Relaxed structures from a DFT study of interstitial H in amorphous In-Ga-Zn oxide (In:Ga:Zn = 1:3:6)

They can include metastable forms and reference structures, such as a clean host or a free molecule. Learned potentials proposed many of the starting structures, and made any amorphous part.

A periodic cell (Ga21HIn7O84Zn42, charge -1), relaxed in HSE06:
155
Lattice="12.533 0 0 0 12.533 0 0 0 12.533" pbc="T T T"
Zn 12.082 8.594 0.003
Zn 10.812 2.564 0.129
Ga 5.631 9.829 0.123
Ga 12.45 5.499 0.174
Zn 8.137 0.657 0.413
O 1.709 5.16 0.386
In 8.225 4.472 0.541
Zn 2.591 11.018 0.503
O 6.197 4.954 0.782
O 11.601 10.317 0.845
O 3.794 7.521 0.882
O 11.536 4.156 1.032
O 8.214 9.268 1.007
Zn 9.626 10.547 1.097
O 11.185 1.002 1.233
O 8.338 2.51 1.22
O 12.03 7.016 1.225
Zn 4.814 0.95 1.479
Zn 2.728 6.104 1.64
O 3.006 0.076 1.679
O 1.894 9.66 1.656
O 6.698 0.281 1.757
O 5.086 10.091 1.846
O 8.843 5.553 2.241
Zn 10.441 6.545 2.236
Zn 5.476 4.251 2.401
Zn 0.214 10.376 2.393
Zn 7.262 1.911 2.74
O 5.107 2.409 2.75
In 3.495 8.876 2.656
Zn 8.078 8.789 2.822
H 9.701 10.822 2.769
Zn 12.189 4.054 2.87
Zn 6.073 11.389 2.902
Ga 11.455 0.851 3.01
O 4.038 5.378 2.993
Zn 0.307 7.372 3.06
O 0.327 12.189 3.146
O 2.116 6.999 3.338
O 9.848 8.084 3.271
Ga 2.152 12.399 3.307
O 11.696 5.838 3.669
O 1.392 4.03 3.795
O 9.914 0.42 3.906
O 11.546 2.501 3.891
Ga 8.14 5.859 3.929
O 12.505 9.143 3.901
O 7.443 10.401 3.924
O 6.567 4.899 4.009
O 7.225 7.491 3.999
Zn 5.37 6.508 4.108
Ga 2.57 5.325 4.179
O 5.087 0.102 4.301
O 2.493 1.378 4.29
Ga 4.276 1.803 4.305
O 4.551 8.309 4.299
O 2.622 10.869 4.285
Ga 9.077 11.38 4.328
O 7.708 2.211 4.538
Ga 10.797 8.825 4.592
Zn 9.636 2.179 4.701
Zn 0.987 2.542 4.971
Zn 1.288 9.806 5.269
Zn 6.558 3.46 5.399
O 9.315 5.415 5.374
Ga 11.17 5.841 5.413
In 6.407 9.007 5.371
O 10.095 10.267 5.444
O 4.676 3.017 5.615
Zn 3.841 11.486 5.647
Zn 6.45 12.44 5.654
O 3.247 5.538 5.845
O 11.264 7.606 5.902
Zn 3.627 7.494 6.032
O 8.329 12.061 5.979
O 5.504 10.715 6.24
O 0.069 1.302 6.31
O 5.586 7.228 6.33
O 2.23 8.622 6.476
O 9.554 2.707 6.646
O 11.85 4.651 6.563
O 1.951 3.288 6.931
Ga 3.701 3.922 6.933
O 7.148 4.553 6.939
O 0.263 10.521 6.876
O 3.413 0.256 7.019
Ga 8.983 4.456 6.994
O 7.765 9.346 6.951
Zn 11.479 2.739 7.13
Ga 9.224 10.693 7.194
Ga 12.235 12.242 7.239
O 6.383 1.049 7.268
Zn 11.684 8.79 7.314
Zn 1.915 1.395 7.418
Ga 6.12 5.977 7.489
In 8.452 0.939 7.56
O 10.455 12.238 7.695
Zn 0.79 4.61 7.881
Zn 6.466 10.614 7.971
Ga 4.74 0.955 8.063
Zn 1.661 9.301 8.111
O 4.61 5.144 8.156
O 10.064 9.325 8.228
O 4.153 2.623 8.489
Zn 8.374 8.336 8.471
O 0.707 0.467 8.722
O 9.439 5.086 8.698
O 8.071 11.533 8.673
O 12.084 3.35 8.901
O 7.08 6.771 8.905
O 0.043 8.359 8.978
O 5.207 9.636 8.998
O 1.617 5.873 9.082
O 9.24 1.72 9.249
O 2.336 10.406 9.442
Zn 3.456 6.008 9.52
O 4.775 12.389 9.621
Zn 10.537 0.295 9.67
Zn 5.145 3.718 9.68
Ga 8.019 5.437 9.845
Zn 11 9.434 9.947
Ga 4.049 10.653 9.911
O 7.049 3.873 9.973
Zn 10.817 4.332 9.996
Zn 0.979 11.567 10.049
Zn 0.357 2.03 10.052
Ga 0.492 6.948 10.084
Zn 5.986 8.28 10.064
O 7.918 9.099 10.193
O 11.573 11.232 10.312
Ga 8.234 2.536 10.494
O 4.22 7.396 10.551
Zn 8.119 11.044 10.637
O 11.943 5.668 10.932
O 4.194 4.755 11.039
O 11.394 1.372 11.114
Ga 5.66 0.304 11.201
O 7.211 1.253 11.251
O 1.721 2.458 11.283
O 9.482 3.58 11.424
O 10.497 8.384 11.439
O 1.101 7.928 11.517
Zn 2.565 4.032 11.646
O 8.236 6.048 11.556
O 6.396 11.201 11.682
Zn 2.925 8.336 11.775
O 3.898 10.141 11.758
In 8.508 8.082 11.907
O 1.301 12.033 11.942
O 6.249 8.163 12.096
O 9.291 11.817 12.131
Zn 2.481 1.028 12.22
O 4.408 1.171 12.157
In 5.145 6.344 12.24
In 11.653 12.144 12.279
